Relaxed structures: Al0.3125Ga0.6875As/Al0.125Ga0.875As0.8125P0.1875 on GaAs(001)

Each layer is strained to the substrate's lattice, and an alloy is one quasirandom cell.

A superlattice of the two layers (Al13As43Ga35P5), relaxed in r2SCAN:
96
Lattice="7.9917 0 0 0 7.9917 0 0 0 33.7114" pbc="T T T"
Al 0.01 4.002 0.712
Ga 3.982 4.043 0.684
Al 3.995 7.944 0.696
Al -0.001 7.987 0.732
As 2.002 4.008 2.127
As 5.987 4.004 2.106
As 2.007 7.981 2.125
As 5.983 7.986 2.123
Ga 2.01 1.998 3.535
Al 5.982 2.002 3.525
Ga 5.992 5.991 3.542
Ga 2 5.995 3.554
As 7.988 2.001 4.937
As 4 2 4.957
As 3.999 5.993 4.961
As 7.989 5.993 4.958
Ga 0.002 0.004 6.365
Ga 3.995 0.001 6.371
Ga 0.002 3.994 6.366
Ga 3.995 3.997 6.373
As 1.998 0.005 7.786
As 5.995 0.002 7.782
As 1.997 3.993 7.784
As 5.996 3.995 7.781
Al 1.998 2.001 9.202
Ga 5.994 2 9.197
Ga 1.998 5.992 9.193
Ga 5.995 5.993 9.195
As 0.001 2 10.616
As 3.996 1.997 10.616
As 0.001 5.994 10.615
As 3.997 5.996 10.615
Al 4 0.001 12.034
Al 7.991 0 12.027
Ga 4.001 3.997 12.036
Al 7.985 3.998 12.028
As 1.997 0.002 13.438
As 5.998 0.004 13.443
As 1.994 3.993 13.438
As 5.998 3.992 13.462
Ga 1.996 2 14.864
Al 5.999 1.988 14.875
Ga 1.999 5.991 14.852
Ga 5.994 6.002 14.867
As 0.006 1.985 16.298
As 3.992 1.987 16.275
As 0.01 6.004 16.274
As 3.988 6.001 16.272
Ga 0 4.008 17.682
Ga 3.996 3.996 17.669
Al 0.049 7.978 17.72
Ga 3.947 7.989 17.704
As 2.007 4.005 19.081
As 5.985 4.004 19.098
P 2.007 7.978 19.08
As 5.986 7.981 19.074
Ga 2.003 1.952 20.428
Al 5.988 1.982 20.476
Ga 2.045 6.036 20.47
Ga 5.943 6.007 20.517
As 0.014 1.979 21.855
As 3.98 1.983 21.862
As 0.014 6.01 21.857
P 3.979 6.01 21.865
Ga 0.01 3.996 23.239
Ga 3.982 4.041 23.209
Ga 3.949 7.948 23.256
Ga 0.049 7.989 23.29
As 2.004 4.003 24.639
As 5.985 4.003 24.635
P 2.005 7.983 24.638
As 5.988 7.986 24.635
Ga 2.003 1.952 25.996
Ga 5.988 1.99 26.044
Ga 1.996 6.038 26.006
Ga 5.995 6.002 26.053
As 0.017 1.979 27.443
As 3.979 1.982 27.438
As 0.017 6.014 27.442
As 3.978 6.011 27.437
Ga 0.013 4.005 28.829
Ga 3.982 3.997 28.82
Ga 3.95 -0.001 28.874
Al 0.046 7.983 28.889
As 2.005 4.002 30.249
As 5.986 4.001 30.227
As 5.986 7.987 30.246
P 2.007 7.983 30.251
Ga 2.003 1.953 31.604
Al 5.99 2.001 31.633
Ga 2.046 6.036 31.638
Ga 5.944 5.992 31.663
As 0.005 1.991 33.03
As 3.991 1.991 33.034
As 0.007 6.002 33.024
P 3.988 6.001 33.027
